Relaxed crystal structures

VW(BO3)2 (R-3), relaxed in r2SCAN+U:
{"group": "R-3", "cell": {"a": 4.714, "c": 14.976}, "sites": [["V", "3a", 0, 0, 0], ["W", "3b", 0, 0, 0.5], ["B", "6c", 0, 0, 0.2533], ["O", "18f", 0.2972, 0.0106, 0.2526]]}

MnMo(BO3)2 (R-3), relaxed in r2SCAN+U:
{"group": "R-3", "cell": {"a": 4.753, "c": 15.282}, "sites": [["Mo", "3a", 0, 0, 0], ["Mn", "3b", 0, 0, 0.5], ["B", "6c", 0, 0, 0.2539], ["O", "18f", 0.2975, 0.0164, 0.2536]]}

NbV(BO3)2 (P-1), relaxed in r2SCAN+U:
{"group": "P-1", "cell": {"a": 4.726, "b": 4.77, "c": 5.75, "alpha": 65.3, "beta": 66.22, "gamma": 59.89}, "sites": [["V", "1a", 0, 0, 0], ["Nb", "1h", 0.5, 0.5, 0.5], ["B", "2i", 0.2506, 0.246, 0.2523], ["O", "2i", 0.0455, 0.7432, 0.7457], ["O", "2i", 0.2632, 0.5284, 0.2563], ["O", "2i", 0.4612, 0.0463, 0.7484]]}

NiB2O4 (C2/c), relaxed in PBE+U:
{"group": "C2/c", "cell": {"a": 9.374, "b": 5.619, "c": 4.458, "beta": 107.96}, "sites": [["Ni", "4e", 0.5, 0.8417, 0.25], ["B", "8f", 0.3137, 0.6077, 0.6257], ["O", "8f", 0.6449, 0.8484, 0.9805], ["O", "8f", 0.3615, 0.5882, 0.9669]]}

MnSn(BO3)2 (R-3), relaxed in PBE+U:
{"group": "R-3", "cell": {"a": 4.836, "c": 15.615}, "sites": [["Sn", "3a", 0, 0, 0], ["Mn", "3b", 0, 0, 0.5], ["B", "6c", 0, 0, 0.2558], ["O", "18f", 0.2928, 0.0131, 0.2544]]}

CoMn(BO3)2 (R-3), relaxed in r2SCAN+U:
{"group": "R-3", "cell": {"a": 4.585, "c": 14.358}, "sites": [["Mn", "3a", 0, 0, 0], ["Co", "3b", 0, 0, 0.5], ["B", "6c", 0, 0, 0.2574], ["O", "18f", 0.3096, 0.0206, 0.2554]]}
